Relaxed point defects in Bi2ZrO5 (Pnma)

Each is one defect in a periodic cell, named by the atoms that it adds and removes. Nearby atoms may have rearranged, and its site needn't be the most stable one. Unless it was free, the lattice is the bulk crystal's, which may come from another functional.

One interstitial O atom (Bi32O81Zr16), loosely relaxed in r2SCAN:
129
Lattice="0 0 -12.5603 9.943 6.8454 -6.2801 9.943 -6.8454 -6.2801" pbc="T T T"
Bi 16.626 -0.011 -22.102
O 14.853 1.71 -21.45
O 19.027 -0.212 -21.04
O 16.984 1.709 -19.9
O 14.08 -3.227 -19.795
O 14.048 -0.206 -19.797
O 14.051 3.624 -19.79
O 16.713 -1.649 -19.742
Zr 14.889 1.708 -19.25
Bi 18.14 0.002 -18.968
Bi 11.669 -3.434 -18.752
Bi 11.684 -0.015 -18.765
Bi 11.682 3.411 -18.75
Zr 14.936 -1.695 -18.485
O 10.016 -1.737 -18.324
O 10.017 5.145 -18.324
O 13.064 1.7 -17.998
O 15.783 0.226 -17.901
O 12.851 -1.719 -17.821
O 7.878 -1.715 -16.771
O 7.876 5.139 -16.775
O 10.805 -3.631 -16.659
O 10.787 0.205 -16.697
O 10.799 3.219 -16.687
O 8.1 -5.138 -16.588
O 8.085 1.704 -16.6
O 14.953 -1.646 -16.258
Zr 9.949 -1.7 -16.117
Zr 9.949 5.125 -16.12
Bi 6.686 -3.429 -15.836
Bi 6.698 0 -15.832
Bi 16.666 0.032 -15.828
Bi 6.704 3.409 -15.845
Bi 13.093 -3.415 -15.611
Bi 13.185 0.009 -15.623
Bi 13.182 3.436 -15.608
Zr 9.881 -5.135 -15.33
Zr 9.925 1.712 -15.35
O 4.909 1.711 -15.162
O 14.843 1.712 -15.197
O 11.772 -1.703 -14.858
O 11.774 5.143 -14.863
O 9.079 -3.212 -14.765
O 9.096 -0.206 -14.787
O 19.051 -0.197 -14.752
O 9.084 3.629 -14.809
O 11.974 -5.133 -14.671
O 11.996 1.71 -14.685
O 14.073 -3.207 -13.553
O 7.015 1.707 -13.585
O 16.971 1.713 -13.629
O 6.781 -1.744 -13.452
O 16.749 -1.693 -13.465
O 4.139 -0.202 -13.524
O 14.055 -0.203 -13.546
O 14.055 3.624 -13.539
O 9.869 1.73 -13.159
O 9.855 -5.128 -13.114
Zr 14.892 1.71 -12.97
Zr 4.963 1.706 -12.925
Bi 8.201 -3.419 -12.698
Bi 8.214 -0.012 -12.69
Bi 18.151 0.009 -12.677
Bi 8.213 3.44 -12.703
Bi 1.725 -0.014 -12.49
Bi 11.686 -0.013 -12.475
Bi 11.683 3.411 -12.46
Bi 11.651 -3.432 -12.438
Zr 4.992 -1.724 -12.202
Zr 14.934 -1.713 -12.194
O 10.024 -1.694 -12.007
O 10.028 5.104 -12.009
O 3.125 1.699 -11.699
O 13.081 1.699 -11.725
O 5.846 -3.646 -11.629
O 5.829 0.187 -11.561
O 15.761 0.208 -11.626
O 5.84 3.237 -11.569
O 2.908 -1.703 -11.54
O 12.871 -1.717 -11.542
O 8.757 1.736 -10.936
O 10.807 -3.632 -10.383
O 7.879 -1.689 -10.43
O 0.859 0.211 -10.389
O 10.936 0.172 -10.356
O 7.882 5.117 -10.438
O 8.119 -5.14 -10.31
O 10.95 3.255 -10.347
O 5.01 -1.785 -9.979
O 14.99 -1.702 -9.961
Zr 9.971 -1.703 -9.803
O 7.833 1.698 -9.783
Zr 9.971 5.13 -9.807
Bi 6.719 -3.477 -9.561
Bi 6.501 -0.159 -9.415
Bi 3.149 0.017 -9.35
Bi 6.502 3.556 -9.432
Bi 13.213 -3.414 -9.312
Bi 13.184 -0.009 -9.342
Bi 13.186 3.453 -9.328
Zr 10.002 1.712 -9.074
Zr 9.946 -5.135 -9.035
O 4.876 1.721 -8.901
O 11.826 -1.738 -8.556
O 11.826 5.174 -8.556
O 9.103 -3.226 -8.48
O 9.211 -0.218 -8.451
O 9.201 3.642 -8.467
O 12.009 -5.133 -8.387
O 12.012 1.714 -8.359
O 4.139 -0.216 -7.284
O 7.003 1.712 -7.292
O 6.809 -1.703 -7.184
O 9.865 -5.128 -6.82
O 9.852 1.722 -6.802
Zr 4.935 1.711 -6.683
Bi 8.212 -3.401 -6.411
Bi 8.253 0.03 -6.422
Bi 8.251 3.424 -6.44
Bi 1.71 -0.014 -6.174
Zr 4.99 -1.703 -5.913
O 3.107 1.701 -5.45
O 5.821 -3.625 -5.351
O 2.932 -1.7 -5.262
O 5.786 0.206 -5.321
O 5.791 3.224 -5.33
O 0.86 0.211 -4.112
O 5.049 -1.717 -3.681
Bi 3.266 0.011 -3.048
